Relaxed structures: R-3m KLaTe2(01-12) on Pnma ScAlO3(110)

1 cell of KLaTe2(01-12) on 1 of ScAlO3(110), with [2-1-10] along [001]; the film is strained by +5.0% and +4.1% in the plane and −3.3% along its normal. The learned potential PET-MAD placed the film on the substrate, for up to three pairs of terminations. DFT then relaxed up to 6 Å on each side of the interface, with the rest of the substrate held and the rest of the film rigid, and the same atoms of each slab alone.

The interface (18 Al, 5 K, 5 La, 54 O, 18 Sc and 10 Te atoms), relaxed in r2SCAN+rVV10:
110
Lattice="4.9255 0 0 0 8.8816 0 0 0 51.2" pbc="T T F"
O 1.853 6.829 6.664
O 4.201 8.263 7.108
Sc 0.083 6.394 7.158
O 3.869 4.434 7.254
Al 2.651 7.757 7.916
Al 0.103 3.493 8.149
O 1.282 2.21 8.261
Sc 0.035 0.516 8.636
O 0.82 5.021 8.766
O 3.518 6.539 8.975
O 1.039 7.615 9.03
O 2.977 0.311 9.108
Sc 2.766 4.671 9.072
O 3.895 2.799 9.365
Al 2.361 1.868 9.93
Al 0.09 6.303 10.041
O 0.885 0.933 10.573
O 1.83 3.464 10.769
Sc 2.368 8.005 10.793
O 4.013 4.973 10.985
O 1.533 6.104 11.148
O 4.342 7.624 11.24
Sc 4.799 3.058 11.356
O 3.37 1.282 11.531
Al 4.916 0.327 12.109
Al 2.453 4.769 12.066
O 1.522 8.266 12.67
Sc 0.104 6.443 12.863
O 0.585 1.919 12.976
O 3.404 3.487 13.136
O 0.941 4.528 13.181
O 3.048 6.096 13.34
Sc 2.567 1.573 13.453
O 3.984 8.63 13.647
Al 0 3.24 14.214
Al 2.463 7.68 14.214
O 0.941 6.73 14.782
Sc 2.359 4.907 14.975
O 1.878 0.383 15.089
O 3.984 1.951 15.248
O 1.522 2.992 15.293
O 4.34 4.56 15.452
Sc 4.822 0.036 15.566
O 3.404 7.094 15.759
Al 2.463 1.703 16.327
Al 0 6.144 16.327
O 1.522 5.194 16.894
Sc 0.104 3.37 17.088
O 0.585 7.729 17.201
O 3.404 0.415 17.36
O 0.941 1.456 17.406
O 3.048 3.023 17.565
Sc 2.567 7.382 17.678
O 3.984 5.558 17.871
Al 0 0.167 18.439
Al 2.463 4.608 18.439
O 0.941 3.658 19.007
Sc 2.359 1.834 19.2
O 1.878 6.193 19.313
O 3.984 7.76 19.472
O 1.522 8.802 19.518
O 4.34 1.488 19.677
Sc 4.822 5.846 19.79
O 3.404 4.022 19.984
Al 0.016 3.077 20.557
Al 2.461 7.517 20.576
O 1.555 2.135 21.127
Sc 0.09 0.341 21.32
O 0.605 4.672 21.415
O 3.417 6.184 21.534
O 0.909 7.327 21.673
Sc 2.575 4.292 21.845
O 3.042 8.821 21.793
O 4.046 2.484 22.107
Al 4.895 6 22.636
Al 2.535 1.543 22.688
O 0.937 0.661 23.312
O 1.955 3.128 23.547
Sc 2.258 7.772 23.562
O 4.015 4.641 23.694
O 1.518 5.803 23.665
O 4.161 7.225 23.97
Sc 0.014 2.755 24.097
O 3.415 0.892 24.151
Al 2.417 4.591 24.628
Al 4.83 8.831 24.681
O 1.174 7.766 25.401
Sc 0.068 5.934 25.491
O 0.985 4.149 25.647
O 3.195 5.298 26.092
Te 4.713 1.59 26.866
La 2.281 3.797 27.712
K 2.272 8.132 27.77
Te 4.896 5.58 29.173
Te 2.409 1.785 30.213
La 4.873 3.176 31.677
K 2.409 7.617 31.68
Te 2.411 4.434 33.476
Te 4.871 0.576 33.61
La 2.41 1.832 35.403
K 4.872 6.273 35.406
Te 4.874 3.09 37.203
Te 2.409 8.113 37.337
La 4.873 0.488 39.129
K 2.409 4.929 39.132
Te 2.411 1.847 40.847
Te 4.873 6.79 41.139
K 4.877 3.442 42.792
La 2.411 8.35 42.918
Te 4.873 0.42 44.558

The strained slab of R-3m KLaTe2(01-12) alone (5 K, 5 La and 10 Te atoms), relaxed in r2SCAN+rVV10:
20
Lattice="4.9255 0 0 0 8.8816 0 0 0 32" pbc="T T F"
Te 4.868 3.181 6.912
La 2.406 4.154 8.525
K 4.868 0.178 8.604
Te 4.867 5.747 10.262
Te 2.405 1.773 10.591
La 4.868 3.153 12.274
K 2.404 7.594 12.277
Te 2.406 4.411 14.074
Te 4.866 0.553 14.208
La 2.405 1.809 16.001
K 4.867 6.25 16.004
Te 4.869 3.067 17.8
Te 2.404 8.09 17.934
La 4.868 0.465 19.727
K 2.404 4.906 19.73
Te 2.406 1.824 21.445
Te 4.868 6.767 21.737
K 4.872 3.419 23.39
La 2.406 8.327 23.515
Te 4.868 0.397 25.155

The interface (18 Al, 5 K, 5 La, 54 O, 18 Sc and 10 Te atoms), relaxed in r2SCAN+rVV10:
110
Lattice="4.9255 0 0 0 8.8816 0 0 0 51.2" pbc="T T F"
O 2.222 8.846 6.695
Sc 2.658 1.879 6.879
O 4.632 1.795 7.041
O 3.269 3.928 7.313
Al 4.838 3.369 8.035
Al 2.444 7.834 8.065
O 1.549 2.369 8.53
O 0.601 4.911 8.668
Sc 0.146 0.689 8.763
O 3.297 6.521 8.872
O 0.899 7.657 8.934
Sc 2.523 4.582 9.089
O 3.107 0.279 9.154
O 4.035 2.71 9.534
Al 4.898 6.27 9.843
Al 2.482 1.861 10.116
O 0.993 0.883 10.622
Sc 2.352 7.919 10.826
O 1.874 3.455 10.873
O 3.973 5.014 10.979
O 1.473 6.071 11.062
O 4.327 7.622 11.217
Sc 4.834 3.153 11.404
O 3.418 1.281 11.596
Al 4.923 0.325 12.124
Al 2.46 4.788 12.069
O 1.522 8.266 12.678
Sc 0.104 6.443 12.872
O 0.585 1.919 12.985
O 3.404 3.487 13.144
O 0.941 4.528 13.19
O 3.048 6.096 13.349
Sc 2.567 1.573 13.462
O 3.984 8.63 13.655
Al 0 3.24 14.223
Al 2.463 7.68 14.223
O 0.941 6.73 14.791
Sc 2.359 4.907 14.984
O 1.878 0.383 15.097
O 3.984 1.951 15.257
O 1.522 2.992 15.302
O 4.34 4.56 15.461
Sc 4.822 0.036 15.574
O 3.404 7.094 15.768
Al 2.463 1.703 16.335
Al 0 6.144 16.335
O 1.522 5.194 16.903
Sc 0.104 3.37 17.096
O 0.585 7.729 17.21
O 3.404 0.415 17.369
O 0.941 1.456 17.414
O 3.048 3.023 17.573
Sc 2.567 7.382 17.687
O 3.984 5.558 17.88
Al 0 0.167 18.448
Al 2.463 4.608 18.448
O 0.941 3.658 19.015
Sc 2.359 1.834 19.209
O 1.878 6.193 19.322
O 3.984 7.76 19.481
O 1.522 8.802 19.526
O 4.34 1.488 19.686
Sc 4.822 5.846 19.799
O 3.404 4.022 19.992
Al 4.924 3.083 20.556
Al 2.468 7.492 20.578
O 1.507 2.119 21.101
Sc 0.103 0.255 21.257
O 0.601 4.65 21.431
O 3.458 6.223 21.597
O 0.959 7.268 21.664
O 3.063 8.819 21.781
Sc 2.568 4.358 21.917
O 3.936 2.495 22.085
Al 2.452 1.524 22.58
Al 0.058 5.952 22.791
O 0.933 0.662 23.149
Sc 2.453 7.601 23.474
O 1.808 3.086 23.625
O 1.694 5.682 23.641
O 4.036 4.611 23.683
Sc 4.734 2.688 23.98
O 4.365 7.284 23.985
O 3.45 0.873 24.145
Al 0.11 8.832 24.554
Al 2.544 4.455 24.706
O 1.642 8.227 25.313
O 3.367 3.067 25.65
Sc 2.333 1.197 25.834
O 0.398 1.501 25.767
Te 2.088 5.37 27.135
La 4.616 3.277 27.581
K 4.739 7.636 27.684
Te 2.327 1.259 28.91
Te 4.646 5.073 30.254
La 2.194 3.667 31.629
K 4.656 8.108 31.632
Te 4.658 2.409 33.429
Te 2.193 6.268 33.563
K 2.193 0.57 35.359
La 4.657 5.011 35.355
Te 2.195 3.753 37.155
Te 4.655 7.612 37.289
K 4.656 1.914 39.085
La 2.194 6.355 39.082
Te 4.658 4.997 40.8
Te 2.194 0.053 41.092
K 2.199 3.401 42.745
La 4.658 7.375 42.87
Te 2.194 6.424 44.51
